Relaxed structures: Pa-3 CuS2(110) on Fm-3m Na2Te(110)

3 cells of CuS2(110) on 4 of Na2Te(110), with [1-11] along [1-10]; the film is strained by +2.4% and +2.4% in the plane and −1.7% along its normal. The learned potential PET-MAD placed the film on the substrate, for up to three pairs of terminations. DFT then relaxed up to 6 Å on each side of the interface, with the rest of the substrate held and the rest of the film rigid, and the same atoms of each slab alone.

The interface (36 Cu, 64 Na, 72 S and 32 Te atoms), relaxed in r2SCAN+rVV10:
204
Lattice="10.2155 0 0 0 14.4469 0 0 0 44.8" pbc="T T F"
Te 2.564 3.611 6.833
Te 7.672 3.611 6.833
Te 2.564 10.834 6.833
Te 7.672 10.834 6.833
Na 0.009 1.986 6.895
Na 5.117 1.986 6.895
Na 0.009 5.235 6.9
Na 5.117 5.235 6.9
Na 0.009 9.209 6.895
Na 5.117 9.209 6.895
Na 0.009 12.459 6.9
Na 5.117 12.459 6.9
Te 5.107 0.002 9.273
Te 10.214 0.002 9.273
Na 2.555 1.823 9.341
Na 7.663 1.823 9.341
Na 2.553 5.401 9.338
Na 7.66 5.401 9.338
Te 5.107 7.226 9.273
Te 10.214 7.226 9.273
Na 2.555 9.046 9.341
Na 7.663 9.046 9.341
Na 2.553 12.624 9.338
Na 7.66 12.624 9.338
Na 0 1.806 11.881
Na 5.108 1.806 11.881
Te 2.554 3.612 11.881
Te 7.662 3.612 11.881
Na 0 5.418 11.881
Na 5.108 5.418 11.881
Na 0 9.029 11.881
Na 5.108 9.029 11.881
Te 2.554 10.835 11.881
Te 7.662 10.835 11.881
Na 0 12.641 11.881
Na 5.108 12.641 11.881
Te 0 0 14.435
Te 5.108 0 14.435
Na 2.554 1.806 14.435
Na 7.662 1.806 14.435
Na 2.554 5.418 14.435
Na 7.662 5.418 14.435
Te 0 7.223 14.435
Te 5.108 7.223 14.435
Na 2.554 9.029 14.435
Na 7.662 9.029 14.435
Na 2.554 12.641 14.435
Na 7.662 12.641 14.435
Na 0 1.806 16.989
Na 5.108 1.806 16.989
Te 2.554 3.612 16.989
Te 7.662 3.612 16.989
Na 0 5.418 16.989
Na 5.108 5.418 16.989
Na 0 9.029 16.989
Na 5.108 9.029 16.989
Te 2.554 10.835 16.989
Te 7.662 10.835 16.989
Na 0 12.641 16.989
Na 5.108 12.641 16.989
Te 0 0 19.543
Te 5.108 0 19.543
Na 2.554 1.806 19.543
Na 7.662 1.806 19.543
Na 2.554 5.418 19.543
Na 7.662 5.418 19.543
Te 0 7.223 19.543
Te 5.108 7.223 19.543
Na 2.554 9.029 19.543
Na 7.662 9.029 19.543
Na 2.554 12.641 19.543
Na 7.662 12.641 19.543
Na 5.062 12.341 21.775
Te 7.655 3.665 22.046
Na 5.067 5.277 21.971
Na 5.096 9.065 22.012
Te 7.679 10.776 22.039
Na 0.026 12.659 22.031
Te 2.563 3.591 22.112
Na 0.012 5.435 22.086
Na 10.188 8.992 22.102
Te 2.497 10.785 22.095
Na 5.2 1.846 22.162
Na 10.143 1.894 22.155
Na 7.604 13.06 23.943
Te 4.712 14.02 24.295
Te 5.51 7.17 24.371
Te 10.069 0.125 24.588
Na 2.605 9 24.64
Na 2.6 1.683 24.689
Na 7.988 5.197 24.69
Te 0.072 7.325 24.67
Na 2.025 12.471 24.722
Na 2.219 5.146 24.831
Na 7.936 9.347 25.043
S 0.919 3.102 26.2
Na 7.564 0.879 26.323
S 4.075 7.412 26.356
S 7.366 11.967 26.358
S 4.909 14.368 26.843
Cu 0.201 1.135 27.056
S 4.529 1.957 27.081
S 1.712 9.551 27.228
S 1.161 11.53 27.189
S 8.353 4.559 27.303
S 7.833 6.537 27.324
Cu 9.904 7.979 27.257
Cu 6.433 10.314 27.537
Cu 3.207 5.719 27.615
Cu 6.415 3.282 27.655
Cu 3.023 12.955 27.68
S 1.746 3.988 27.869
S 5.125 8.542 27.853
S 8.284 13.074 27.855
S 8.567 9.621 28.303
S 1.825 0.277 28.361
S 5.175 4.969 28.451
S 9.313 1.896 29.033
S 7.263 1.809 29.143
Cu 3.124 2.142 29.131
Cu 3.105 9.271 29.134
Cu 9.89 11.703 29.085
Cu 9.947 4.441 29.152
S 0.37 6.835 29.186
Cu 6.502 6.849 29.202
S 2.408 6.947 29.314
S 3.785 11.589 29.278
S 5.83 11.638 29.316
Cu 6.581 13.922 29.293
S 7.9 8.695 29.995
S 1.04 13.674 29.955
S 4.463 3.914 30.061
S 4.537 0.284 30.318
S 1.036 9.989 30.349
S 7.935 5.033 30.389
Cu 9.954 0.819 31.128
S 1.776 2.267 31.138
S 5.187 7.056 31.137
S 4.489 8.978 31.139
Cu 6.53 3.148 31.213
S 1.056 4.168 31.162
Cu 3.114 5.61 31.222
Cu 9.902 8.02 31.162
Cu 6.558 10.408 31.216
S 8.665 11.863 31.152
Cu 3.094 12.838 31.198
S 7.955 13.776 31.231
S 5.165 1.25 32.002
S 8.571 6.066 32.002
S 1.76 10.881 32.002
S 8.577 2.453 32.364
S 1.766 7.268 32.364
S 5.172 12.084 32.364
Cu 3.127 1.983 33.133
Cu 6.533 6.798 33.133
Cu 9.938 11.614 33.133
S 3.815 4.411 33.186
S 5.851 4.365 33.174
Cu 9.947 4.367 33.163
Cu 3.137 9.183 33.163
S 7.221 9.227 33.186
S 9.257 9.18 33.174
S 0.41 14.042 33.186
S 2.446 13.996 33.174
Cu 6.542 13.999 33.163
S 7.909 1.479 34.006
S 1.099 6.294 34.006
S 4.504 11.11 34.006
S 1.125 2.685 34.32
S 4.53 7.501 34.32
S 7.935 12.316 34.32
S 4.479 1.73 35.081
S 8.489 4.599 35.086
S 7.885 6.545 35.081
S 1.678 9.415 35.086
S 1.074 11.361 35.081
S 5.083 14.231 35.086
Cu 10.036 0.819 35.203
Cu 6.505 3.143 35.187
Cu 3.226 5.634 35.203
Cu 9.911 7.959 35.187
Cu 6.631 10.45 35.203
Cu 3.1 12.774 35.187
S 1.841 3.672 35.972
S 5.246 8.488 35.972
S 8.651 13.304 35.972
S 5.202 4.785 36.542
S 8.607 9.6 36.542
S 1.797 14.416 36.542
Cu 10.045 4.371 36.659
Cu 3.235 9.187 36.659
Cu 6.64 14.002 36.659
Cu 3.173 2.095 36.881
Cu 6.578 6.911 36.881
Cu 9.983 11.727 36.881
S 7.254 1.847 37.109
S 9.266 2.074 37.119
S 0.444 6.663 37.109
S 2.456 6.889 37.119
S 3.849 11.478 37.109
S 5.861 11.705 37.119
S 4.433 3.634 38.029
S 7.838 8.449 38.029
S 1.028 13.265 38.029

The strained slab of Pa-3 CuS2(110) alone (36 Cu and 72 S atoms), relaxed in r2SCAN+rVV10:
108
Lattice="10.2155 0 0 0 14.4469 0 0 0 25.6" pbc="T T F"
S 1.088 2.967 6.844
S 4.293 7.398 7.019
S 7.499 11.985 7.081
S 8.013 6.606 7.939
S 1.148 11.425 7.943
S 4.581 1.775 7.954
S 8.494 4.637 7.975
S 1.623 9.451 7.962
S 5.038 14.243 7.962
Cu 3.259 5.735 8.141
Cu 0.253 1.451 8.158
Cu 6.498 10.295 8.183
Cu 6.502 3.289 8.368
Cu 9.883 8.088 8.364
Cu 3.051 12.883 8.371
S 1.825 3.917 8.486
S 8.332 13.123 8.505
S 5.077 8.469 8.56
S 1.784 0.169 9.058
S 5.191 4.972 9.082
S 8.53 9.73 9.087
Cu 9.898 11.706 9.835
Cu 6.506 13.941 9.847
S 7.276 1.88 9.904
Cu 3.216 2.094 9.869
Cu 9.941 4.429 9.885
Cu 6.571 6.876 9.872
Cu 3.077 9.187 9.88
S 9.309 2.025 9.959
S 0.43 6.747 9.99
S 2.465 6.854 10.006
S 3.773 11.51 9.989
S 5.8 11.557 9.992
S 4.517 3.957 10.724
S 7.876 8.742 10.743
S 1.011 13.604 10.673
S 4.503 0.288 11.065
S 7.887 5.124 11.066
S 1.044 9.956 11.069
S 1.827 2.254 11.819
S 8.598 11.87 11.845
S 7.872 13.781 11.848
Cu 9.957 0.788 11.898
Cu 6.526 3.168 11.903
S 1.096 4.163 11.85
Cu 3.152 5.619 11.93
S 5.202 7.056 11.859
Cu 9.91 7.996 11.933
S 4.477 8.963 11.879
Cu 6.527 10.424 11.94
Cu 3.078 12.826 11.914
S 5.162 1.263 12.718
S 8.568 6.079 12.718
S 1.757 10.895 12.718
S 8.574 2.466 13.08
S 1.763 7.282 13.08
S 5.169 12.097 13.08
Cu 3.124 1.996 13.849
Cu 6.53 6.812 13.849
Cu 9.935 11.627 13.849
S 3.812 4.424 13.902
S 5.848 4.378 13.89
Cu 9.944 4.381 13.879
Cu 3.134 9.196 13.879
S 7.217 9.24 13.902
S 9.254 9.194 13.89
S 2.443 14.009 13.89
Cu 6.539 14.012 13.879
S 0.407 14.056 13.902
S 7.906 1.492 14.722
S 1.095 6.308 14.722
S 4.5 11.123 14.722
S 1.122 2.699 15.036
S 4.527 7.514 15.036
S 7.932 12.33 15.036
S 4.476 1.743 15.797
S 8.486 4.613 15.802
S 7.881 6.558 15.797
S 1.675 9.428 15.802
S 1.071 11.374 15.797
S 5.08 14.244 15.802
Cu 10.033 0.832 15.919
Cu 6.502 3.156 15.903
Cu 3.223 5.647 15.919
Cu 9.908 7.972 15.903
Cu 6.628 10.463 15.919
Cu 3.097 12.787 15.903
S 1.838 3.686 16.688
S 5.243 8.501 16.688
S 8.648 13.317 16.688
S 5.199 4.798 17.258
S 8.604 9.614 17.258
S 1.794 14.429 17.258
Cu 10.042 4.384 17.375
Cu 3.232 9.2 17.375
Cu 6.637 14.015 17.375
Cu 3.17 2.108 17.597
Cu 6.575 6.924 17.597
Cu 9.98 11.74 17.597
S 7.251 1.86 17.825
S 9.263 2.087 17.835
S 0.441 6.676 17.825
S 2.453 6.903 17.835
S 3.846 11.492 17.825
S 5.858 11.719 17.835
S 4.43 3.647 18.745
S 7.835 8.463 18.745
S 1.025 13.278 18.745
